Relaxed point defects in BaNa2Te2 (P-3m1)

Each is one defect in a periodic cell, named by the atoms that it adds and removes. Nearby atoms may have rearranged, and its site needn't be the most stable one. Unless it was free, the lattice is the bulk crystal's, which may come from another functional.

Sb in place of one Te atom (Ba10Na20SbTe19, charge +3), relaxed in HSE06:
50
Lattice="7.6103 -4.3938 8.2598 10.1471 0 -8.2598 5.0735 8.7876 8.2598" pbc="T T T"
Na 12.442 -1.617 -3.105
Na 9.993 2.864 -3.047
Te 12.586 1.481 -2.257
Te 15.188 -2.896 -1.977
Te 7.462 1.475 -2.031
Ba 4.949 -0.116 -0.156
Ba 14.893 0.097 -0.203
Ba 9.998 -0.016 -0.054
Ba 12.606 4.402 -0.075
Te 12.575 -1.433 1.909
Te 10.056 2.937 1.882
Te 15.12 2.88 1.887
Te 12.664 7.323 1.927
Te 7.403 -1.427 1.986
Te 4.791 3.032 2.043
Na 10.021 -2.895 3.035
Na 12.584 1.482 3.019
Na 10.139 5.839 3.029
Na 7.676 1.465 3.092
Na 17.539 1.672 3.115
Na 15.132 5.797 3.051
Na 14.583 -3.231 3.235
Na 4.177 0.4 3.644
Na 7.539 -1.521 5.115
Na 12.553 -1.396 5.112
Na 10.069 2.938 5.071
Na 15.103 2.937 5.099
Na 7.676 7.346 5.138
Na 12.63 7.238 5.151
Na 20.334 2.876 5.319
Na 5.03 3.164 5.307
Te 17.694 1.428 6.137
Te 10.049 -2.935 6.227
Te 7.453 1.417 6.212
Te 12.61 1.492 6.201
Te 10.11 5.775 6.244
Te 15.099 5.806 6.261
Te 5.173 5.957 6.397
Ba 10.124 0.015 7.939
Ba 15.178 0.074 8.182
Ba 7.579 4.347 8.229
Ba 12.674 4.373 8.224
Ba 17.69 4.39 8.189
Ba 5.107 8.694 8.279
Te 15.228 2.96 10.216
Te 7.635 7.185 10.272
Te 10.182 2.543 10.374
Na 10.115 5.679 11.403
Na 12.912 1.576 11.542
Sb 10.14 -0.153 11.625

Sb in place of one Te atom (Ba10Na20SbTe19, charge +2, atomic moments summing to 0.5 μB), loosely relaxed in HSE06:
50
Lattice="7.6103 -4.3938 8.2598 10.1471 0 -8.2598 5.0735 8.7876 8.2598" pbc="T T T"
Na 12.618 -1.564 -3.135
Na 10.005 3.022 -2.994
Te 12.543 1.486 -2.19
Te 7.562 1.445 -2.063
Te 15.236 -2.94 -1.934
Ba 14.964 0.109 -0.216
Ba 5.08 -0.105 -0.065
Ba 12.602 4.396 -0.083
Ba 10.055 -0.032 -0.03
Te 12.667 -1.436 1.948
Te 5.123 2.842 1.893
Te 10.101 2.891 1.936
Te 15.093 2.9 1.901
Te 12.691 7.31 1.941
Te 7.572 -1.552 1.977
Na 2.784 1.229 3.032
Na 10.125 -2.958 3.088
Na 7.6 1.373 3.086
Na 12.61 1.462 3.071
Na 10.16 5.802 3.061
Na 15.161 5.805 3.075
Na 14.795 -3.172 3.189
Na 17.452 1.755 3.228
Na 7.605 -1.527 5.135
Na 10.083 2.883 5.113
Na 5.033 2.969 5.08
Na 12.617 -1.454 5.167
Na 15.064 2.965 5.172
Na 12.663 7.235 5.161
Na 7.674 7.277 5.159
Na 20.301 2.841 5.29
Te 12.639 1.454 6.241
Te 10.1 -2.99 6.298
Te 7.54 1.372 6.283
Te 17.625 1.534 6.293
Te 5.153 5.816 6.308
Te 10.149 5.753 6.282
Te 15.185 5.84 6.253
Ba 10.231 -0.05 8.074
Ba 5.082 8.562 8.136
Ba 15.183 -0.007 8.247
Ba 7.566 4.314 8.198
Ba 12.725 4.355 8.226
Ba 17.702 4.398 8.243
Te 7.596 7.208 10.224
Te 10.086 2.676 10.34
Te 15.226 2.905 10.264
Na 12.824 1.388 11.426
Na 10.15 5.852 11.424
Sb 9.861 0.08 11.657

Sb in place of one Te atom (Ba10Na20SbTe19, charge +1, atomic moments summing to 0.9 μB), relaxed in HSE06:
50
Lattice="7.6103 -4.3938 8.2598 10.1471 0 -8.2598 5.0735 8.7876 8.2598" pbc="T T T"
Na 12.689 -1.506 -3.086
Na 10.117 2.967 -2.922
Te 12.652 1.487 -2.076
Te 7.61 1.469 -2.03
Te 15.273 -2.91 -1.929
Ba 15.101 0.096 -0.063
Ba 5.09 -0.027 -0.012
Ba 10.127 -0.006 0.002
Ba 7.625 4.408 0.014
Ba 12.678 4.412 -0.008
Te 7.619 -1.467 2.007
Sb 17.778 -1.474 1.953
Te 12.687 -1.439 1.989
Te 5.078 2.925 1.982
Te 10.149 2.931 1.985
Te 15.189 2.96 1.974
Te 12.721 7.354 1.983
Na 15.021 -3.013 3.147
Na 10.154 -2.932 3.09
Na 2.661 1.341 3.052
Na 7.61 1.448 3.101
Na 12.68 1.488 3.077
Na 17.685 1.603 3.106
Na 10.177 5.865 3.076
Na 15.218 5.866 3.108
Na 5.1 2.921 5.135
Na 15.228 2.966 5.15
Na 7.64 7.307 5.141
Na 7.643 -1.472 5.169
Na 12.672 -1.446 5.171
Na 10.135 2.943 5.152
Na 20.3 2.927 5.181
Na 12.7 7.295 5.173
Te 12.712 1.49 6.226
Te 17.755 1.488 6.238
Te 5.089 5.816 6.227
Te 10.159 5.85 6.248
Te 10.162 -2.929 6.273
Te 7.619 1.424 6.303
Te 15.229 5.862 6.264
Ba 10.294 0.049 8.159
Ba 5.144 8.645 8.185
Ba 7.633 4.373 8.25
Ba 12.696 4.407 8.27
Ba 17.76 4.407 8.258
Te 10.14 2.878 10.268
Te 15.237 2.931 10.255
Te 7.643 7.263 10.263
Na 12.694 1.463 11.349
Na 10.187 5.835 11.37

Sb in place of one Te atom (Ba10Na20SbTe19, atomic moments summing to 0.4 μB), relaxed in HSE06:
50
Lattice="7.6103 -4.3938 8.2598 10.1471 0 -8.2598 5.0735 8.7876 8.2598" pbc="T T T"
Na 12.68 -1.471 -3.094
Na 10.126 2.947 -3.025
Te 15.23 -2.915 -1.97
Te 7.601 1.468 -2.022
Te 12.66 1.473 -2.042
Ba 5.079 -0.006 0.004
Ba 10.129 -0.002 0.001
Ba 15.164 0.025 0.023
Ba 7.616 4.4 0.005
Ba 12.676 4.397 -0.004
Ba 15.226 8.736 0.022
Te 7.61 -1.459 2.009
Te 12.639 -1.457 2.003
Sb 17.761 -1.47 1.955
Te 5.116 2.925 2.004
Te 10.147 2.92 1.996
Te 15.204 2.955 1.989
Te 12.666 7.302 1.991
Na 15.183 -2.933 3.045
Na 2.581 1.44 3.016
Na 17.768 1.491 3.025
Na 10.129 -2.933 3.11
Na 7.618 1.453 3.12
Na 12.687 1.473 3.091
Na 10.151 5.847 3.083
Na 15.202 5.864 3.098
Na 15.24 2.94 5.141
Na 7.625 -1.465 5.19
Na 12.664 -1.459 5.175
Na 5.08 2.915 5.167
Na 10.144 2.923 5.177
Na 20.291 2.935 5.178
Na 7.621 7.323 5.165
Na 12.68 7.323 5.151
Te 17.757 1.472 6.236
Te 10.144 -2.931 6.285
Te 7.61 1.446 6.298
Te 12.703 1.48 6.254
Te 5.078 5.84 6.254
Te 10.148 5.856 6.255
Te 15.22 5.863 6.255
Ba 10.201 0.02 8.287
Ba 7.62 4.389 8.269
Ba 12.693 4.403 8.265
Ba 17.751 4.398 8.266
Te 15.222 2.928 10.263
Te 10.176 2.954 10.269
Te 7.629 7.29 10.266
Na 12.687 1.463 11.363
Na 10.17 5.864 11.368

Sb in place of one Te atom (Ba10Na20SbTe19, charge -1), relaxed in HSE06:
50
Lattice="7.6103 -4.3938 8.2598 10.1471 0 -8.2598 5.0735 8.7876 8.2598" pbc="T T T"
Na 10.155 2.923 -3.191
Na 12.692 -1.441 -3.096
Te 15.207 -2.939 -2.032
Te 7.601 1.458 -1.975
Te 12.69 1.459 -1.98
Ba 5.07 0 0.008
Ba 10.164 0.012 -0.01
Ba 7.618 4.39 -0.013
Ba 12.694 4.387 -0.016
Ba 17.762 -4.327 0.053
Ba 15.286 -0.036 0.053
Sb 17.764 -1.468 1.946
Te 7.622 -1.469 1.995
Te 12.655 -1.47 2.005
Te 5.113 2.92 1.993
Te 10.159 2.921 2.001
Te 15.223 2.962 2
Te 12.667 7.305 2.002
Na 10.149 -2.935 3.087
Na 15.285 -2.884 3.069
Na 17.773 1.383 3.05
Na 2.483 1.505 3.055
Na 7.615 1.459 3.092
Na 12.71 1.461 3.082
Na 10.161 5.848 3.071
Na 15.214 5.875 3.084
Na 15.258 2.931 5.144
Na 7.625 -1.467 5.194
Na 12.684 -1.467 5.172
Na 5.06 2.909 5.164
Na 10.156 2.912 5.174
Na 20.284 2.923 5.169
Na 7.61 7.317 5.161
Na 12.686 7.343 5.154
Te 10.172 -2.947 6.227
Te 7.62 1.481 6.227
Te 12.704 1.47 6.248
Te 5.078 5.854 6.248
Te 10.155 5.857 6.246
Te 17.761 1.477 6.28
Te 15.223 5.864 6.254
Ba 10.095 -0.041 8.313
Ba 7.61 4.388 8.26
Ba 12.69 4.382 8.25
Ba 17.774 4.403 8.263
Te 10.172 2.95 10.251
Te 15.226 2.921 10.253
Te 7.635 7.298 10.256
Na 10.162 5.855 11.347
Na 12.675 1.449 11.35
